Relaxed structures: P63mc CdSe(10-10) on F-43m CdS(111)A

2 cells of CdSe(10-10) on 4 of CdS(111)A, with [1-21-3] along [10-1]; the film is strained by +1.9% and −4.2% in the plane and +1.5% along its normal. The learned potential PET-MAD placed the film on the substrate, for up to three pairs of terminations. DFT then relaxed up to 6 Å on each side of the interface, with the rest of the substrate held and the rest of the film rigid, and the same atoms of each slab alone.

The strained slab of P63mc CdSe(10-10) alone (24 Cd and 24 Se atoms), relaxed in r2SCAN+rVV10:
48
Lattice="8.2902 0 0 -4.1451 7.1795 0 0 0 34.56" pbc="T T F"
Se 5.105 0.502 6.902
Se 3.032 4.09 6.902
Cd 7.137 1.687 7.792
Cd 5.065 5.276 7.791
Cd 3.459 1.944 8.327
Cd 1.39 5.535 8.327
Se 1.099 0.594 8.492
Se -0.972 4.185 8.492
Se 4.238 2.394 10.858
Se 2.165 5.984 10.858
Cd 0.311 0.131 10.985
Cd -1.762 3.72 10.985
Cd 4.5 0.151 12.219
Cd 2.427 3.741 12.219
Se 0.129 2.419 12.258
Se -1.944 6.009 12.258
Se 5.312 0.621 14.693
Cd -0.683 1.951 14.732
Se 3.239 4.21 14.693
Cd -2.756 5.541 14.732
Cd 3.463 1.946 16.023
Cd 1.391 5.536 16.023
Se 1.165 0.625 16.061
Se -0.908 4.214 16.061
Cd 0.353 0.157 18.535
Se 4.276 2.416 18.496
Cd -1.719 3.746 18.535
Se 2.203 6.005 18.496
Cd 4.5 0.151 19.826
Cd 2.427 3.741 19.826
Se 0.129 2.419 19.864
Se -1.944 6.009 19.864
Se 5.312 0.621 22.3
Cd -0.683 1.951 22.338
Se 3.239 4.21 22.3
Cd -2.756 5.541 22.338
Cd 3.422 1.923 23.571
Cd 1.349 5.513 23.571
Se 1.127 0.603 23.701
Se -0.946 4.192 23.701
Se 4.208 2.385 26.066
Se 2.135 5.975 26.066
Cd 0.348 0.152 26.233
Cd -1.724 3.742 26.233
Cd 1.955 3.479 26.763
Cd -0.118 7.069 26.763
Se -0.078 2.299 27.659
Se -2.15 5.889 27.659

The interface (52 Cd, 28 S and 24 Se atoms), relaxed in r2SCAN+rVV10:
104
Lattice="8.2902 0 0 -4.1451 7.1795 0 0 0 60.48" pbc="T T F"
S 4.142 2.344 7.798
S -2.031 6.013 7.801
S 2.023 6.007 7.798
Cd 4.143 0.003 8.752
Cd 2.458 3.814 8.793
Cd 5.827 3.816 8.788
Cd 4.139 6.735 8.79
S -0.002 0.014 11.281
S 4.142 0 11.317
S -2.066 3.585 11.28
S 2.059 3.585 11.283
Cd 2.086 1.189 12.123
Cd 6.199 1.188 12.121
Cd -0.005 4.804 12.122
Cd 4.142 4.788 12.141
S 2.072 1.197 14.664
S 6.218 1.197 14.664
S 0 4.786 14.664
S 4.145 4.786 14.664
Cd 0 2.393 15.51
Cd 4.145 2.393 15.51
Cd -2.073 5.983 15.51
Cd 2.072 5.983 15.51
S 0 2.393 18.048
S 4.145 2.393 18.048
S -2.073 5.983 18.048
S 2.072 5.983 18.048
Cd 0 0 18.894
Cd 4.145 0 18.894
Cd -2.073 3.59 18.894
Cd 2.072 3.59 18.894
S 0 0 21.433
S 4.145 0 21.433
S -2.073 3.59 21.433
S 2.072 3.59 21.433
Cd 2.072 1.197 22.279
Cd 6.218 1.197 22.279
Cd 0 4.786 22.279
Cd 4.145 4.786 22.279
S 2.072 1.197 24.817
S 6.218 1.197 24.817
S 0 4.786 24.817
S 4.145 4.786 24.817
Cd -0.015 2.4 25.644
Cd 4.164 2.382 25.613
Cd 2.059 5.993 25.646
Cd -2.053 5.972 25.723
S 4.249 2.332 28.103
S -0.13 2.47 28.176
S 1.938 6.053 28.18
S -2.065 5.976 28.305
Cd 8.24 0.027 28.535
Cd 2.099 3.572 28.696
Cd 4.061 0.119 29.345
Cd 6.075 3.598 29.342
S 2.519 3.313 31.063
Se -1.92 3.477 31.943
Se 0.166 7.083 31.944
Cd 0.517 2.481 32.437
Cd 2.247 5.466 32.435
Cd -1.857 5.846 33.168
Cd 4.296 2.291 33.253
Se 4.147 7.164 33.252
Se 2.136 3.538 34.247
Se 5.171 1.781 35.821
Se -1.285 5.51 35.794
Cd 7.471 0.459 35.855
Cd 0.89 4.258 36.397
Cd 3.265 0.488 37.254
Se 0.971 1.818 37.293
Cd 5.337 4.078 37.254
Se 3.043 5.408 37.293
Se 4.077 0.02 39.728
Se 6.15 3.609 39.728
Cd 0.16 2.287 39.767
Cd 2.232 5.877 39.767
Se 8.225 0.023 41.096
Cd 4.301 2.283 41.058
Se 2.007 3.613 41.096
Cd -1.917 5.873 41.058
Se 5.113 1.815 43.531
Se -1.104 5.404 43.531
Cd 7.413 0.492 43.57
Cd 1.196 4.082 43.57
Cd 3.265 0.488 44.861
Se 0.971 1.818 44.899
Cd 5.337 4.078 44.861
Se 3.043 5.408 44.899
Se 4.077 0.02 47.335
Se 6.15 3.609 47.335
Cd 0.16 2.287 47.373
Cd 2.232 5.877 47.373
Cd 4.26 2.308 48.606
Cd -1.958 5.897 48.606
Se 8.186 0.045 48.737
Se 1.969 3.635 48.737
Se 5.053 1.858 51.101
Se -1.164 5.448 51.101
Cd 7.407 0.494 51.268
Cd 1.19 4.084 51.268
Cd 2.801 0.767 51.798
Cd 4.874 4.356 51.798
Se 0.763 1.937 52.694
Se 2.836 5.526 52.694
